Relaxed surfaces of La2Ni4Ge3Cu (P4mm)

Miller indices refer to the conventional cell with roughly a = 4.2 Å, c = 9.8 Å. A slab's termination, or an adsorbate's site, needn't be the most stable one. Unless it was free, the lattice is the bulk crystal's, which may come from another functional.

A (112) slab (4 Cu, 12 Ge, 8 La and 16 Ni atoms, net moment 2.6 μB), relaxed in r2SCAN with the first 20 atoms held:
40
Lattice="5.8762 0 0 0 11.4966 0 0 0 24.6095" pbc="T T F"
Ge 2.938 1.564 10.345
Ge 2.938 7.378 10.384
La 0 2.715 11.03
Ni 1.469 5.631 11.054
Ni 4.407 5.631 11.054
La 0 8.553 11.083
Ni 1.469 11.388 11.06
Ni 4.407 11.388 11.06
Ge 2.938 3.908 11.739
Cu 2.938 9.531 11.664
Ge 0 0.063 12.871
Ge 0 5.876 12.91
La 2.938 1.213 13.555
Ni 1.469 4.129 13.58
Ni 4.407 4.129 13.58
La 2.938 7.051 13.608
Ni 1.469 9.887 13.585
Ni 4.407 9.887 13.585
Cu 0 8.029 14.19
Ge 0 2.406 14.264
Ge 0 3.083 7.728
Ge 0 8.871 7.914
La 2.938 4.283 8.445
La 2.938 10.106 8.529
Ni 1.24 1.43 8.818
Ni 4.636 1.43 8.818
Ni 1.273 7.157 8.807
Ni 4.603 7.157 8.807
Cu 0 10.934 9.109
Ge 0 5.25 9.194
Ge 2.938 4.497 15.454
Ge 2.938 10.053 15.466
Ni 1.685 2.571 15.833
Ni 4.191 2.571 15.833
Ni 1.315 8.466 15.985
Ni 4.561 8.466 15.985
La 0 5.418 16.075
La 0 11.137 16.207
Cu 2.938 6.745 16.505
Ge 2.938 0.862 16.815

A (112) slab (4 Cu, 12 Ge, 8 La and 16 Ni atoms, net moment 2.8 μB), relaxed in r2SCAN with the first 20 atoms held:
40
Lattice="5.8762 0 0 0 11.4966 0 0 0 24.6095" pbc="T T F"
Ge 0 3.084 6.481
Ge 0 8.873 6.663
La 2.938 4.285 7.195
La 2.938 10.108 7.277
Ni 1.239 1.43 7.569
Ni 4.637 1.43 7.569
Ni 1.273 7.159 7.557
Ni 4.603 7.159 7.557
Ge 0 5.251 7.944
Cu 0 10.934 7.859
Ge 2.938 1.564 9.095
Ge 2.938 7.378 9.134
La 0 2.715 9.78
Ni 1.469 5.631 9.804
Ni 4.407 5.631 9.804
La 0 8.553 9.833
Ni 1.469 11.388 9.81
Ni 4.407 11.388 9.81
Cu 2.938 9.531 10.414
Ge 2.938 3.908 10.489
Ge 0 5.882 11.626
Ge 0 11.491 11.662
La 2.938 1.16 12.271
Ni 1.466 4.181 12.334
Ni 4.411 4.181 12.334
La 2.938 7.101 12.318
Ni 1.547 9.907 12.421
Ni 4.329 9.907 12.421
Cu 0 7.972 12.752
Ge 0 2.417 13.026
Ge 2.938 4.589 14.199
Ge 2.938 10.067 14.369
Ni 1.703 2.637 14.552
Ni 4.174 2.637 14.552
Ni 1.203 8.533 14.625
Ni 4.673 8.533 14.625
La 0 5.455 14.811
La 0 11.258 14.994
Cu 2.938 6.908 15.185
Ge 2.938 0.954 15.588

A (112) slab (4 Cu, 12 Ge, 8 La and 16 Ni atoms, net moment 2.5 μB), relaxed in r2SCAN with the first 20 atoms held:
40
Lattice="5.8762 0 0 0 11.4966 0 0 0 24.6095" pbc="T T F"
Ge 2.938 0.863 6.547
Cu 2.938 6.753 6.859
La 0 11.139 7.149
La 0 5.418 7.282
Ni 1.307 8.471 7.371
Ni 4.57 8.471 7.371
Ni 1.686 2.573 7.528
Ni 4.19 2.573 7.528
Ge 2.938 4.501 7.905
Ge 2.938 10.05 7.893
Ge 0 2.406 9.095
Cu 0 8.029 9.17
La 2.938 1.213 9.804
Ni 1.469 4.129 9.78
Ni 4.407 4.129 9.78
La 2.938 7.051 9.751
Ni 1.469 9.887 9.774
Ni 4.407 9.887 9.774
Ge 0 5.876 10.45
Ge 0 0.063 10.489
Ge 2.938 3.861 11.636
Cu 2.938 9.639 11.702
La 0 8.593 12.179
La 0 2.764 12.259
Ni 1.521 5.625 12.286
Ni 4.355 5.625 12.286
Ni 1.376 11.414 12.394
Ni 4.5 11.414 12.394
Ge 2.938 7.447 12.943
Ge 2.938 1.578 13.03
Ge 0 5.255 14.115
Cu 0 10.918 14.355
Ni 1.224 1.441 14.531
Ni 4.652 1.441 14.531
Ni 1.275 7.153 14.499
Ni 4.601 7.153 14.499
La 2.938 10.114 14.826
La 2.938 4.302 14.91
Ge 0 8.826 15.424
Ge 0 3.121 15.59

A (112) slab with H2O added as an adsorbate (8 Cu, 24 Ge, 2 H, 16 La, 32 Ni and 1 O atoms, net moment 4.8 μB), relaxed in r2SCAN with the first 40 atoms held:
83
Lattice="-11.7524 0 0 -5.8762 -11.4966 0 0 0 24.6095" pbc="T T F"
Ge -14.69 -10.634 6.547
Ge -8.814 -10.634 6.547
Cu -8.814 -4.744 6.859
Cu -2.938 -4.744 6.859
La -11.752 -0.358 7.149
La -5.876 -0.358 7.149
La -11.752 -6.079 7.282
La -5.876 -6.079 7.282
Ni -13.059 -3.025 7.371
Ni -10.446 -3.025 7.371
Ni -7.183 -3.025 7.371
Ni -4.57 -3.025 7.371
Ni -15.943 -8.923 7.528
Ni -13.438 -8.923 7.528
Ni -10.067 -8.923 7.528
Ni -7.562 -8.923 7.528
Ge -14.69 -6.996 7.905
Ge -8.814 -6.996 7.905
Ge -8.814 -1.447 7.893
Ge -2.938 -1.447 7.893
Ge -11.752 -9.091 9.095
Ge -5.876 -9.091 9.095
Cu -11.752 -3.467 9.17
Cu -5.876 -3.467 9.17
La -14.69 -10.283 9.804
La -8.814 -10.283 9.804
Ni -13.221 -7.368 9.78
Ni -10.283 -7.368 9.78
Ni -7.345 -7.368 9.78
Ni -4.407 -7.368 9.78
La -8.814 -4.446 9.751
La -2.938 -4.446 9.751
Ni -10.283 -1.61 9.774
Ni -7.345 -1.61 9.774
Ni -4.407 -1.61 9.774
Ni -1.469 -1.61 9.774
Ge -11.752 -5.62 10.45
Ge -5.876 -5.62 10.45
Ge -11.752 -11.434 10.489
Ge -5.876 -11.434 10.489
Ge -14.69 -7.64 11.633
Ge -8.814 -7.631 11.635
Cu -8.814 -1.864 11.702
Cu -2.938 -1.852 11.705
La -11.748 -2.902 12.179
La -5.881 -2.902 12.179
La -11.749 -8.73 12.254
La -5.88 -8.73 12.254
Ni -13.274 -5.876 12.284
Ni -10.237 -5.874 12.285
Ni -7.392 -5.874 12.285
Ni -4.355 -5.876 12.284
Ni -10.367 -0.085 12.391
Ni -7.262 -0.085 12.391
Ni -4.509 -0.083 12.395
Ni -1.367 -0.083 12.395
Ge -8.814 -4.057 12.942
Ge -2.938 -4.048 12.935
Ge -8.814 -9.925 13
Ge -14.69 -9.917 13.058
Ge -11.751 -6.249 14.115
Ge -5.878 -6.249 14.115
Cu -11.77 -0.587 14.357
Cu -5.859 -0.587 14.357
Ni -16.474 -10.053 14.471
Ni -12.907 -10.053 14.471
Ni -13.036 -4.359 14.496
Ni -4.593 -4.359 14.496
Ni -10.482 -4.347 14.495
Ni -7.147 -4.347 14.495
Ni -10.47 -10.067 14.556
Ni -7.159 -10.067 14.556
La -2.938 -1.39 14.836
La -14.69 -7.186 14.889
La -8.814 -7.195 14.918
La -8.814 -1.405 14.906
Ge -11.768 -2.684 15.42
Ge -5.86 -2.684 15.42
Ge -11.745 -8.396 15.597
Ge -5.883 -8.396 15.597
H -15.459 -10.666 16.779
H -13.922 -10.666 16.779
O -14.69 -11.25 16.92

A (112) slab with H2O added as an adsorbate (8 Cu, 24 Ge, 2 H, 16 La, 32 Ni and 1 O atoms, net moment 5.6 μB), relaxed in r2SCAN with the first 40 atoms held:
83
Lattice="-11.7524 0 0 -5.8762 -11.4966 0 0 0 24.6095" pbc="T T F"
Ge -11.752 -8.413 6.481
Ge -5.876 -8.413 6.481
Ge -11.752 -2.624 6.663
Ge -5.876 -2.624 6.663
La -14.69 -7.211 7.195
La -8.814 -7.211 7.195
La -8.814 -1.389 7.277
La -2.938 -1.389 7.277
Ni -16.389 -10.067 7.569
Ni -12.992 -10.067 7.569
Ni -10.513 -10.067 7.569
Ni -7.116 -10.067 7.569
Ni -13.025 -4.338 7.557
Ni -10.48 -4.338 7.557
Ni -7.149 -4.338 7.557
Ni -4.603 -4.338 7.557
Ge -11.752 -6.245 7.944
Ge -5.876 -6.245 7.944
Cu -11.752 -0.562 7.859
Cu -5.876 -0.562 7.859
Ge -14.69 -9.932 9.095
Ge -8.814 -9.932 9.095
Ge -8.814 -4.119 9.134
Ge -2.938 -4.119 9.134
La -11.752 -8.781 9.78
La -5.876 -8.781 9.78
Ni -13.221 -5.866 9.804
Ni -10.283 -5.866 9.804
Ni -7.345 -5.866 9.804
Ni -4.407 -5.866 9.804
La -11.752 -2.944 9.833
La -5.876 -2.944 9.833
Ni -10.283 -0.108 9.81
Ni -7.345 -0.108 9.81
Ni -4.407 -0.108 9.81
Ni -1.469 -0.108 9.81
Cu -8.814 -1.966 10.414
Cu -2.938 -1.966 10.414
Ge -14.69 -7.589 10.489
Ge -8.814 -7.589 10.489
Ge -11.752 -5.618 11.631
Ge -5.876 -5.607 11.625
Ge -11.752 -0.01 11.665
Ge -5.876 -0.011 11.661
La -14.692 -10.34 12.27
La -8.813 -10.34 12.27
Ni -13.23 -7.31 12.342
Ni -10.275 -7.31 12.342
Ni -7.341 -7.308 12.328
Ni -4.412 -7.308 12.328
La -8.816 -4.394 12.312
La -2.936 -4.394 12.312
Ni -10.192 -1.581 12.422
Ni -7.432 -1.585 12.423
Ni -4.32 -1.585 12.423
Ni -1.56 -1.581 12.422
Cu -11.752 -3.509 12.739
Cu -5.876 -3.513 12.748
Ge -11.752 -9.069 13.036
Ge -5.876 -9.074 13.004
Ge -14.71 -6.894 14.2
Ge -8.795 -6.894 14.2
Ge -8.815 -1.424 14.381
Ge -2.937 -1.424 14.381
Ni -13.512 -8.869 14.5
Ni -9.993 -8.869 14.5
Ni -15.971 -8.845 14.575
Ni -7.534 -8.845 14.575
Ni -12.949 -2.952 14.62
Ni -10.556 -2.952 14.62
Ni -7.075 -2.955 14.627
Ni -4.678 -2.955 14.627
La -5.876 -6.019 14.821
La -11.752 -6.023 14.871
La -11.752 -0.227 15.001
La -5.876 -0.237 14.968
Cu -8.817 -4.571 15.184
Cu -2.935 -4.571 15.184
Ge -14.698 -10.524 15.604
Ge -8.807 -10.524 15.604
H -12.517 -8.205 16.79
H -10.987 -8.205 16.79
O -11.752 -7.62 16.95

A (112) slab with NH3 added as an adsorbate (8 Cu, 24 Ge, 3 H, 16 La, 1 N and 32 Ni atoms, net moment 5 μB), relaxed in r2SCAN with the first 40 atoms held:
84
Lattice="-11.7524 0 0 -5.8762 -11.4966 0 0 0 24.6095" pbc="T T F"
Ge -14.69 -10.634 6.547
Ge -8.814 -10.634 6.547
Cu -8.814 -4.744 6.859
Cu -2.938 -4.744 6.859
La -11.752 -0.358 7.149
La -5.876 -0.358 7.149
La -11.752 -6.079 7.282
La -5.876 -6.079 7.282
Ni -13.059 -3.025 7.371
Ni -10.446 -3.025 7.371
Ni -7.183 -3.025 7.371
Ni -4.57 -3.025 7.371
Ni -15.943 -8.923 7.528
Ni -13.438 -8.923 7.528
Ni -10.067 -8.923 7.528
Ni -7.562 -8.923 7.528
Ge -14.69 -6.996 7.905
Ge -8.814 -6.996 7.905
Ge -8.814 -1.447 7.893
Ge -2.938 -1.447 7.893
Ge -11.752 -9.091 9.095
Ge -5.876 -9.091 9.095
Cu -11.752 -3.467 9.17
Cu -5.876 -3.467 9.17
La -14.69 -10.283 9.804
La -8.814 -10.283 9.804
Ni -13.221 -7.368 9.78
Ni -10.283 -7.368 9.78
Ni -7.345 -7.368 9.78
Ni -4.407 -7.368 9.78
La -8.814 -4.446 9.751
La -2.938 -4.446 9.751
Ni -10.283 -1.61 9.774
Ni -7.345 -1.61 9.774
Ni -4.407 -1.61 9.774
Ni -1.469 -1.61 9.774
Ge -11.752 -5.62 10.45
Ge -5.876 -5.62 10.45
Ge -11.752 -11.434 10.489
Ge -5.876 -11.434 10.489
Ge -14.69 -7.64 11.634
Ge -8.814 -7.634 11.634
Cu -8.814 -1.858 11.699
Cu -2.938 -1.861 11.703
La -11.751 -2.904 12.182
La -5.878 -2.904 12.182
La -11.75 -8.732 12.258
La -5.878 -8.733 12.258
Ni -13.27 -5.879 12.286
Ni -10.231 -5.874 12.282
Ni -7.397 -5.874 12.282
Ni -4.359 -5.879 12.286
Ni -10.376 -0.083 12.392
Ni -7.253 -0.083 12.392
Ni -4.5 -0.085 12.39
Ni -1.376 -0.085 12.39
Ge -8.814 -4.051 12.934
Ge -2.938 -4.057 12.944
Ge -8.814 -9.921 13.006
Ge -14.69 -9.927 13.057
Ge -11.743 -6.245 14.113
Ge -5.886 -6.245 14.113
Cu -11.771 -0.588 14.355
Cu -5.857 -0.588 14.354
Ni -16.461 -10.055 14.489
Ni -12.92 -10.056 14.489
Ni -13.018 -4.353 14.492
Ni -4.61 -4.353 14.492
Ni -10.464 -4.346 14.506
Ni -7.165 -4.347 14.506
Ni -10.481 -10.065 14.554
Ni -7.148 -10.065 14.554
La -2.938 -1.398 14.825
La -14.69 -7.191 14.883
La -8.815 -7.195 14.915
La -8.814 -1.388 14.907
Ge -11.758 -2.682 15.431
Ge -5.871 -2.682 15.431
Ge -11.744 -8.387 15.595
Ge -5.884 -8.387 15.596
N -14.693 -11.48 17.19
H -15.508 -10.87 17.15
H -13.875 -10.875 17.16
H -8.824 -0.448 18.092

A (112) slab with NH3 added as an adsorbate (8 Cu, 24 Ge, 3 H, 16 La, 1 N and 32 Ni atoms, net moment 5.6 μB), relaxed in r2SCAN with the first 40 atoms held:
84
Lattice="-11.7524 0 0 -5.8762 -11.4966 0 0 0 24.6095" pbc="T T F"
Ge -11.752 -8.413 6.481
Ge -5.876 -8.413 6.481
Ge -11.752 -2.624 6.663
Ge -5.876 -2.624 6.663
La -14.69 -7.211 7.195
La -8.814 -7.211 7.195
La -8.814 -1.389 7.277
La -2.938 -1.389 7.277
Ni -16.389 -10.067 7.569
Ni -12.992 -10.067 7.569
Ni -10.513 -10.067 7.569
Ni -7.116 -10.067 7.569
Ni -13.025 -4.338 7.557
Ni -10.48 -4.338 7.557
Ni -7.149 -4.338 7.557
Ni -4.603 -4.338 7.557
Ge -11.752 -6.245 7.944
Ge -5.876 -6.245 7.944
Cu -11.752 -0.562 7.859
Cu -5.876 -0.562 7.859
Ge -14.69 -9.932 9.095
Ge -8.814 -9.932 9.095
Ge -8.814 -4.119 9.134
Ge -2.938 -4.119 9.134
La -11.752 -8.781 9.78
La -5.876 -8.781 9.78
Ni -13.221 -5.866 9.804
Ni -10.283 -5.866 9.804
Ni -7.345 -5.866 9.804
Ni -4.407 -5.866 9.804
La -11.752 -2.944 9.833
La -5.876 -2.944 9.833
Ni -10.283 -0.108 9.81
Ni -7.345 -0.108 9.81
Ni -4.407 -0.108 9.81
Ni -1.469 -0.108 9.81
Cu -8.814 -1.966 10.414
Cu -2.938 -1.966 10.414
Ge -14.69 -7.589 10.489
Ge -8.814 -7.589 10.489
Ge -11.752 -5.606 11.624
Ge -5.876 -5.611 11.627
Ge -11.752 -0.013 11.662
Ge -5.876 -0.011 11.665
La -14.69 -10.336 12.274
La -8.814 -10.336 12.274
Ni -13.216 -7.308 12.329
Ni -10.289 -7.308 12.329
Ni -7.35 -7.305 12.336
Ni -4.402 -7.305 12.336
La -8.813 -4.392 12.312
La -2.939 -4.392 12.312
Ni -10.195 -1.586 12.424
Ni -7.439 -1.58 12.423
Ni -4.313 -1.58 12.423
Ni -1.557 -1.586 12.424
Cu -11.752 -3.512 12.75
Cu -5.876 -3.504 12.743
Ge -11.752 -9.072 13.014
Ge -5.876 -9.061 13.034
Ge -14.677 -6.895 14.197
Ge -8.827 -6.895 14.197
Ge -8.814 -1.426 14.383
Ge -2.938 -1.426 14.383
Ni -15.891 -8.863 14.522
Ni -7.614 -8.863 14.522
Ni -13.43 -8.848 14.567
Ni -10.075 -8.848 14.567
Ni -12.95 -2.955 14.63
Ni -10.555 -2.955 14.63
Ni -7.074 -2.955 14.627
Ni -4.679 -2.955 14.627
La -11.752 -6.02 14.809
La -5.876 -6.023 14.873
La -11.752 -0.231 14.968
La -5.876 -0.229 14.989
Cu -8.817 -4.572 15.186
Cu -2.935 -4.572 15.186
Ge -14.685 -10.528 15.602
Ge -8.82 -10.528 15.602
H -6.688 -7.941 17.204
H -5.064 -7.941 17.204
N -5.876 -7.328 17.24
H -5.876 -6.867 18.144
